Relaxed surfaces of GaTi3N2 (P63/mmc)

Miller indices refer to the conventional cell with roughly a = 3.0 Å, c = 18.2 Å. A slab's termination, or an adsorbate's site, needn't be the most stable one. Unless it was free, the lattice is the bulk crystal's, which may come from another functional.

A (10-10) slab (8 Ga, 16 N and 24 Ti atoms), relaxed in r2SCAN:
48
Lattice="2.9996 0 0 0 18.1102 0 0 0 27.6887" pbc="T T F"
Ga 0 4.528 7.61
Ti 1.5 2.339 8.412
Ti 1.5 6.716 8.412
N 0 1.157 9.056
N 0 7.899 9.056
Ga 1.5 4.528 10.03
Ti 1.5 0.089 10.064
Ti 1.5 8.966 10.064
Ti 0 2.404 10.84
Ti 0 6.651 10.84
N 0 10.308 10.786
N 0 16.857 10.786
Ti 1.5 11.335 11.642
Ti 1.5 15.83 11.642
N 1.5 1.246 11.719
N 1.5 7.809 11.719
Ga 0 13.583 12.418
Ti 0 0.025 12.597
Ga 0 4.528 12.588
Ti 0 9.03 12.597
Ti 1.5 2.379 13.42
Ti 1.5 6.676 13.42
N 1.5 10.313 13.368
N 1.5 16.852 13.368
N 0 1.258 14.321
N 0 7.797 14.321
Ti 0 11.434 14.269
Ti 0 15.731 14.269
Ti 1.5 9.08 15.091
Ga 1.5 13.583 15.1
Ti 1.5 18.085 15.091
Ga 1.5 4.528 15.271
Ti 0 2.28 16.046
Ti 0 6.775 16.046
N 0 10.301 15.97
N 0 16.864 15.97
Ti 1.5 11.459 16.848
Ti 1.5 15.707 16.848
N 1.5 1.253 16.903
N 1.5 7.802 16.903
Ti 0 9.144 17.625
Ti 0 18.021 17.625
Ga 0 13.583 17.659
N 1.5 10.212 18.633
N 1.5 16.954 18.633
Ti 0 11.394 19.277
Ti 0 15.771 19.277
Ga 1.5 13.583 20.078

A (10-10) slab with Ga2Ti2 beyond the crystal's formula (10 Ga, 16 N and 26 Ti atoms), relaxed in r2SCAN:
52
Lattice="2.9996 0 0 0 18.1102 0 0 0 25.0909" pbc="T T F"
Ti 0 0.003 7.52
Ga 0 4.528 7.499
Ti 0 9.052 7.52
Ga 1.5 13.583 7.624
Ti 1.5 2.369 8.211
Ti 1.5 6.686 8.211
N 1.5 10.248 8.167
N 1.5 16.917 8.167
Ti 0 11.444 8.981
Ti 0 15.721 8.981
N 0 1.254 9.082
N 0 7.802 9.082
Ti 1.5 0.011 9.967
Ga 1.5 4.528 9.955
Ti 1.5 9.044 9.967
Ga 1.5 13.583 10.117
Ti 0 2.371 10.819
Ti 0 6.684 10.819
N 0 10.316 10.785
N 0 16.85 10.785
N 1.5 1.25 11.696
N 1.5 7.805 11.696
Ti 1.5 11.402 11.661
Ti 1.5 15.764 11.661
Ti 0 0 12.545
Ga 0 4.528 12.515
Ti 0 9.055 12.545
Ga 0 13.583 12.576
Ti 1.5 2.347 13.43
Ti 1.5 6.708 13.43
N 1.5 10.305 13.395
N 1.5 16.86 13.395
N 0 1.261 14.306
N 0 7.794 14.306
Ti 0 11.426 14.272
Ti 0 15.739 14.272
Ga 1.5 4.528 14.974
Ti 1.5 9.066 15.124
Ga 1.5 13.583 15.136
Ti 1.5 18.1 15.124
N 0 10.309 16.009
N 0 16.857 16.009
Ti 0 2.389 16.11
Ti 0 6.666 16.11
N 1.5 1.193 16.924
N 1.5 7.862 16.924
Ti 1.5 11.424 16.88
Ti 1.5 15.741 16.88
Ga 1.5 4.528 17.467
Ti 0 9.058 17.571
Ga 0 13.583 17.592
Ti 0 18.107 17.571
